Relaxed point defects in SrTiO3 (P63/mmc)

Each is one defect in a periodic cell, named by the atoms that it adds and removes. Nearby atoms may have rearranged, and its site needn't be the most stable one. Unless it was free, the lattice is the bulk crystal's, which may come from another functional.

O in place of one Ti atom (O55Sr18Ti17, charge -6), relaxed in r2SCAN:
90
Lattice="8.3634 4.8286 0 0 9.6572 0 0 0 13.7438" pbc="T T T"
O 3.112 3.077 1.028
O 4.387 5.497 1.029
O 0.261 7.889 0.98
O 5.808 7.918 0.962
O 7.136 10.355 0.99
O 1.618 10.252 1.09
Sr 0.043 3.229 1.298
Sr 2.855 8.014 1.288
Sr 5.652 12.853 1.293
O 7.149 5.382 1.394
O 1.63 5.486 1.384
O 4.393 10.266 1.36
Ti 0.086 6.448 2.122
Ti 5.618 6.381 2.117
Ti 2.878 11.224 2.112
O 1.511 2.385 3.202
O 4.271 7.202 3.177
O 7.087 12.083 3.182
Sr 2.881 4.798 3.394
Sr 0.093 9.642 3.402
Sr 5.643 9.632 3.384
O 5.539 4.954 3.534
O 1.315 7.156 3.503
O 6.876 7.176 3.522
O 8.299 9.781 3.534
O 4.122 11.971 3.539
O 2.781 9.765 3.576
Ti 2.769 1.62 4.829
Ti 5.503 6.506 4.833
Ti 8.264 11.302 4.829
Sr 0.047 3.215 5.356
Sr 5.544 3.307 5.406
Sr 2.708 8.038 5.417
O 5.18 8.263 5.445
O 2.581 3.413 5.534
O 3.906 5.776 5.499
O 6.586 10.745 5.471
O 8.174 13.068 5.472
O 1.121 0.96 5.582
O 1.141 5.764 6.02
O 6.719 5.76 6.03
O 3.884 10.634 6.083
Ti 2.753 4.832 6.889
Ti 8.333 4.848 6.9
Ti 5.587 9.646 6.851
O 7.084 8.79 7.16
O 4.369 3.855 7.632
O 1.646 8.796 7.636
O 3.08 6.344 8.046
O 7.217 13.387 8.012
O 0.098 1.288 8.131
O 1.707 4.042 8.084
O 4.432 8.746 8.112
O 5.75 11.068 8.139
Sr 2.532 1.731 8.431
Sr 6.073 6.832 8.633
Sr 8.272 10.634 8.616
Ti 2.824 8.033 8.846
Ti 5.608 12.835 8.831
O 7.131 8.761 9.627
O 5.596 4.606 10.118
O 1.553 7.374 10.147
O 4.261 2.487 10.198
Sr 2.906 4.842 10.236
O 2.8 9.542 10.195
Sr 0.015 9.552 10.267
Sr 5.263 9.839 10.423
O 1.381 2.389 10.528
O 4.127 7.288 10.49
O 6.877 12.039 10.497
O 0.649 5.025 10.751
O 7.099 6.606 10.785
Ti 8.202 8.145 11.006
Ti 5.566 3.244 11.57
Ti 2.75 8.035 11.574
Sr 2.619 1.689 12.421
O 4.059 4.181 12.389
O 1.239 8.953 12.399
O 6.786 8.996 12.383
Sr 5.582 6.46 12.487
Sr 8.347 11.234 12.463
O 6.847 4.093 12.723
O 4.03 8.942 12.73
O 2.619 6.52 12.759
O 5.363 11.36 12.75
O 1.348 3.966 12.982
O 8.34 6.515 13.04
Ti 0.019 0.06 13.718
Ti 2.746 4.779 13.695
Ti 5.628 9.635 13.676

O in place of one Ti atom (O55Sr18Ti17, charge -5, atomic moments summing to 0.9 μB), loosely relaxed in r2SCAN:
90
Lattice="8.3634 4.8286 0 0 9.6572 0 0 0 13.7438" pbc="T T T"
O 3.097 3.119 1.042
O 4.367 5.532 0.999
O 0.222 7.94 0.991
O 5.774 7.95 0.981
O 1.599 10.317 1.031
O 7.119 10.378 1.005
Sr 0.015 3.221 1.292
O 1.604 5.509 1.346
O 7.156 5.467 1.346
Sr 2.831 8.032 1.291
Sr 5.643 12.874 1.293
O 4.37 10.304 1.355
Ti 5.59 6.392 2.118
Ti 0.065 6.469 2.125
Ti 2.856 11.245 2.121
O 1.489 2.395 3.204
O 4.253 7.205 3.189
O 7.069 12.081 3.197
Sr 2.842 4.796 3.387
Sr 5.633 9.641 3.39
Sr 0.066 9.655 3.391
O 5.554 4.956 3.496
O 1.307 7.161 3.493
O 6.86 7.189 3.52
O 8.308 9.791 3.531
O 4.1 11.987 3.547
O 2.76 9.778 3.552
Ti 2.766 1.623 4.838
Ti 5.51 6.501 4.826
Ti 8.274 11.298 4.836
Sr 0.026 3.217 5.369
Sr 5.558 3.303 5.383
Sr 2.718 8.033 5.385
O 3.92 5.747 5.485
O 5.205 8.243 5.477
O 6.607 10.722 5.493
O 8.175 13.064 5.467
O 1.118 0.956 5.579
O 2.56 3.401 5.557
O 1.156 5.768 6.034
O 6.725 5.753 6.024
O 3.894 10.622 6.077
Ti 2.772 4.826 6.891
Ti 8.362 4.832 6.893
Ti 5.6 9.642 6.868
O 7.096 8.788 7.233
O 4.393 3.836 7.626
O 1.666 8.782 7.615
O 3.149 6.344 8.038
O 7.235 13.37 8.015
O 0.103 1.265 8.14
O 1.739 4.063 8.122
O 4.458 8.747 8.139
O 5.789 11.04 8.179
Sr 2.54 1.737 8.434
Sr 6.002 6.739 8.497
Sr 8.293 10.631 8.591
Ti 2.834 8.026 8.835
Ti 5.631 12.823 8.83
O 7.182 8.517 9.746
O 5.624 4.616 10.112
O 1.547 7.356 10.116
O 4.285 2.479 10.201
Sr 2.917 4.872 10.248
O 2.807 9.529 10.191
Sr 0.003 9.55 10.26
Sr 5.293 9.794 10.428
O 4.123 7.276 10.497
O 6.891 12.036 10.505
O 1.426 2.355 10.585
O 0.596 4.991 10.737
O 7.056 6.721 10.707
Ti 8.357 8.112 11.215
Ti 5.56 3.236 11.565
Ti 2.749 8.039 11.564
O 4.048 4.173 12.387
O 1.22 8.943 12.389
O 6.79 9.005 12.433
Sr 2.7 1.653 12.472
Sr 5.549 6.477 12.497
Sr 8.338 11.259 12.477
O 6.836 4.125 12.708
O 2.602 6.504 12.726
O 4.019 8.943 12.726
O 5.367 11.369 12.75
O 1.321 3.946 12.943
O 8.295 6.539 12.905
Ti 0.006 0.091 13.682
Ti 2.73 4.777 13.692
Ti 5.625 9.642 13.704
